Relaxed surfaces of Hf2TiN (P63/mmc)

Miller indices refer to the conventional cell with roughly a = 3.1 Å, c = 15.0 Å. A slab's termination, or an adsorbate's site, needn't be the most stable one. Unless it was free, the lattice is the bulk crystal's, which may come from another functional.

A (10-10) slab (12 Hf, 6 N and 6 Ti atoms), relaxed in r2SCAN:
24
Lattice="3.156 0 0 0 14.9943 0 0 0 24.1105" pbc="T T F"
Ti 1.578 11.246 7.76
Hf 0 8.747 8.47
Hf 0 13.745 8.47
N 1.578 0.062 9.254
N 1.578 7.435 9.254
Ti 0 11.246 10.065
Hf 0 1.248 10.257
Hf 0 6.25 10.257
Hf 1.578 8.864 11.136
Hf 1.578 13.628 11.136
Ti 1.578 3.749 11.426
N 0 0 12.055
N 0 7.497 12.055
Ti 1.578 11.246 12.685
Hf 1.578 1.367 12.974
Hf 1.578 6.13 12.974
Hf 0 8.745 13.853
Hf 0 13.747 13.853
Ti 0 3.749 14.046
N 1.578 7.559 14.856
N 1.578 14.932 14.856
Hf 0 1.25 15.641
Hf 0 6.247 15.641
Ti 1.578 3.749 16.35

A (10-10) slab with O added as an adsorbate (24 Hf, 12 N, 1 O and 12 Ti atoms), relaxed in r2SCAN with the first 32 atoms held:
49
Lattice="6.3119 0 0 0 14.9943 0 0 0 24.1105" pbc="T T F"
Ti 1.578 11.246 6.51
Ti 4.734 11.246 6.51
Hf 0 8.747 7.22
Hf 3.156 8.747 7.22
Hf 0 13.745 7.22
Hf 3.156 13.745 7.22
N 1.578 0.062 8.004
N 4.734 0.062 8.004
N 1.578 7.435 8.004
N 4.734 7.435 8.004
Ti 0 11.246 8.815
Ti 3.156 11.246 8.815
Hf 0 1.248 9.007
Hf 3.156 1.248 9.007
Hf 0 6.25 9.007
Hf 3.156 6.25 9.007
Hf 1.578 8.864 9.886
Hf 4.734 8.864 9.886
Hf 1.578 13.628 9.886
Hf 4.734 13.628 9.886
Ti 1.578 3.749 10.176
Ti 4.734 3.749 10.176
N 0 0 10.805
N 3.156 0 10.805
N 0 7.497 10.805
N 3.156 7.497 10.805
Ti 1.578 11.246 11.435
Ti 4.734 11.246 11.435
Hf 1.578 1.367 11.724
Hf 4.734 1.367 11.724
Hf 1.578 6.13 11.724
Hf 4.734 6.13 11.724
Hf 3.158 8.753 12.599
Hf 6.31 8.753 12.599
Hf 0.006 13.727 12.589
Hf 3.15 13.727 12.589
Ti 3.185 3.746 12.781
Ti 6.283 3.746 12.78
N 1.578 7.576 13.601
N 4.734 7.573 13.606
N 1.578 14.924 13.587
N 4.734 14.899 13.563
Hf 3.181 1.226 14.424
Hf 6.287 1.226 14.424
Hf 0.01 6.265 14.392
Hf 3.145 6.265 14.392
Ti 1.577 3.841 15.013
Ti 4.734 3.71 15.085
O 4.734 1.898 15.667

A (10-10) slab with O added as an adsorbate (24 Hf, 12 N, 1 O and 12 Ti atoms), relaxed in r2SCAN with the first 32 atoms held:
49
Lattice="6.3119 0 0 0 14.9943 0 0 0 24.1105" pbc="T T F"
Ti 1.578 11.246 6.51
Ti 4.734 11.246 6.51
Hf 0 8.747 7.22
Hf 3.156 8.747 7.22
Hf 0 13.745 7.22
Hf 3.156 13.745 7.22
N 1.578 0.062 8.004
N 4.734 0.062 8.004
N 1.578 7.435 8.004
N 4.734 7.435 8.004
Ti 0 11.246 8.815
Ti 3.156 11.246 8.815
Hf 0 1.248 9.007
Hf 3.156 1.248 9.007
Hf 0 6.25 9.007
Hf 3.156 6.25 9.007
Hf 1.578 8.864 9.886
Hf 4.734 8.864 9.886
Hf 1.578 13.628 9.886
Hf 4.734 13.628 9.886
Ti 1.578 3.749 10.176
Ti 4.734 3.749 10.176
N 0 0 10.805
N 3.156 0 10.805
N 0 7.497 10.805
N 3.156 7.497 10.805
Ti 1.578 11.246 11.435
Ti 4.734 11.246 11.435
Hf 1.578 1.367 11.724
Hf 4.734 1.367 11.724
Hf 1.578 6.13 11.724
Hf 4.734 6.13 11.724
Hf 3.156 8.735 12.571
Hf 0 8.886 12.576
O 0 11.246 12.602
Hf 0 13.606 12.576
Hf 3.156 13.756 12.571
Ti 0 3.749 12.819
Ti 3.156 3.749 12.771
N 1.557 7.585 13.586
N 4.755 7.585 13.586
N 1.557 14.906 13.586
N 4.755 14.906 13.586
Hf 0 1.201 14.364
Hf 3.156 1.244 14.385
Hf 0 6.296 14.364
Hf 3.156 6.254 14.385
Ti 1.678 3.749 15.091
Ti 4.634 3.749 15.091
